Relaxed point defects in RuHf29N40 (C2/m)

Each is one defect in a periodic cell, named by the atoms that it adds and removes. Nearby atoms may have rearranged, and its site needn't be the most stable one. Unless it was free, the lattice is the bulk crystal's, which may come from another functional.

One N vacancy (Hf58N79Ru2, net moment 3 μB), relaxed in r2SCAN:
139
Lattice="-10.5278 0 -0.0025 13.5715 0 -10.8336 13.5715 -15.9675 -10.8336" pbc="T T T"
Hf 19.141 -14.32 -20.253
N 23 -14.38 -19.83
N 19.196 -14.428 -18.14
N 13.986 -12.768 -18.091
N 19.241 -11.181 -18.089
Hf 12.65 -14.38 -17.768
Hf 17.887 -12.791 -17.741
Hf 12.631 -11.175 -17.741
N 11.253 -12.782 -16.857
N 11.254 -9.578 -16.852
N 16.519 -14.372 -16.844
N 16.519 -11.175 -16.836
Hf 9.873 -14.343 -16.258
Hf 9.832 -7.984 -16.251
Hf 15.092 -12.774 -16.246
Hf 20.348 -11.168 -16.247
Hf 15.091 -9.579 -16.242
N 18.931 -12.778 -15.662
N 13.661 -11.174 -15.651
N 13.652 -7.984 -15.657
N 13.666 -14.37 -15.647
N 18.93 -9.583 -15.64
Hf 12.297 -12.769 -14.763
Hf 17.556 -11.174 -14.756
Hf 17.554 -14.362 -14.703
Hf 12.285 -9.575 -14.741
Hf 17.575 -7.984 -14.748
Hf 12.285 -6.393 -14.741
N 10.929 -14.374 -14.41
N 16.206 -12.778 -14.397
N 10.945 -11.184 -14.405
N 16.217 -9.564 -14.385
N 10.919 -7.984 -14.398
N 16.217 -6.403 -14.385
N 7.206 -14.377 -12.661
N 12.486 -12.779 -12.672
N 7.212 -11.179 -12.666
N 12.456 -9.572 -12.669
N 12.456 -6.395 -12.669
N 7.212 -4.789 -12.666
N 12.486 -3.189 -12.672
N 7.297 -7.984 -12.607
Hf 11.183 -14.402 -12.312
Hf 5.854 -12.771 -12.298
Hf 11.129 -11.191 -12.305
Hf 5.857 -9.581 -12.29
Hf 11.018 -7.984 -12.297
Hf 5.857 -6.386 -12.29
Hf 11.129 -4.777 -12.305
Hf 5.854 -3.196 -12.298
N 4.523 -14.343 -11.402
N 9.75 -12.78 -11.421
N 4.498 -11.155 -11.425
N 9.741 -9.589 -11.433
N 4.516 -7.984 -11.427
N 9.741 -6.378 -11.433
N 4.498 -4.813 -11.425
N 9.75 -3.187 -11.421
N 4.523 -1.625 -11.402
Hf 8.363 -14.362 -10.859
Hf 8.363 -1.606 -10.859
Hf 3.056 -12.878 -10.813
Hf 8.322 -11.098 -10.827
Hf 13.572 -9.598 -10.834
Ru 8.305 -7.984 -10.821
Hf 13.572 -6.37 -10.834
Hf 8.322 -4.869 -10.827
Hf 3.056 -3.09 -10.813
Ru 3.104 0 -10.708
N 12.152 -14.354 -10.181
N 6.86 -12.808 -10.21
N 12.129 -11.16 -10.235
N 6.874 -9.59 -10.213
N 12.104 -7.984 -10.231
N 6.874 -6.378 -10.213
N 12.129 -4.808 -10.235
N 6.86 -3.159 -10.21
N 12.152 -1.613 -10.181
N 6.827 0 -10.222
Hf 10.773 -12.778 -9.357
Hf 10.77 -9.581 -9.363
Hf 5.592 -7.984 -9.357
Hf 10.77 -6.387 -9.363
Hf 10.773 -3.189 -9.357
Hf 5.569 -1.648 -9.42
Hf 10.898 0 -9.364
Hf 5.492 -11.164 -9.346
Hf 5.492 -4.804 -9.346
N 4.155 -12.78 -8.988
N 9.408 -11.172 -8.986
N 4.151 -9.573 -8.987
N 9.326 -7.984 -9.047
N 4.151 -6.395 -8.987
N 9.408 -4.796 -8.986
N 4.155 -3.188 -8.988
N 9.428 -1.587 -8.997
N 0.404 -9.563 -7.268
N 5.683 -7.984 -7.257
N 0.404 -6.405 -7.268
N 5.67 -4.786 -7.255
N 0.414 -3.199 -7.258
N 5.624 -1.54 -7.307
N 0.439 0 -7.262
Hf 4.32 -9.577 -6.914
Hf -0.957 -7.984 -6.907
Hf 4.32 -6.39 -6.914
Hf -0.94 -4.793 -6.907
Hf 4.315 -3.176 -6.907
Hf -0.922 -1.587 -6.934
Hf 4.374 0 -6.691
N 2.961 -7.984 -5.994
N -2.317 -6.39 -6.019
N 2.948 -4.792 -6.003
N -2.318 -3.185 -6.023
N 2.947 -1.596 -6.011
N -2.307 0 -6.027
Hf 1.519 -6.388 -5.408
Hf 6.776 -4.799 -5.414
Hf 1.52 -3.194 -5.412
Hf -3.699 -1.625 -5.424
Hf 1.524 0 -5.4
N 5.358 -6.384 -4.807
N 0.09 -4.794 -4.817
N 5.36 -3.19 -4.828
N 0.095 -1.598 -4.814
N 5.327 0 -4.845
Hf 3.985 -4.793 -3.923
Hf -1.275 -3.199 -3.929
Hf 3.982 -1.606 -3.869
Hf -1.257 0 -3.937
N -2.627 -4.784 -3.571
N 2.635 -3.19 -3.563
N -2.643 -1.593 -3.576
N 2.619 0 -3.549
N -1.041 0 -1.86
N -6.365 -1.59 -1.827
Hf -2.389 -1.565 -1.478
Hf -7.847 0 -1.434
N -3.78 0 -0.6
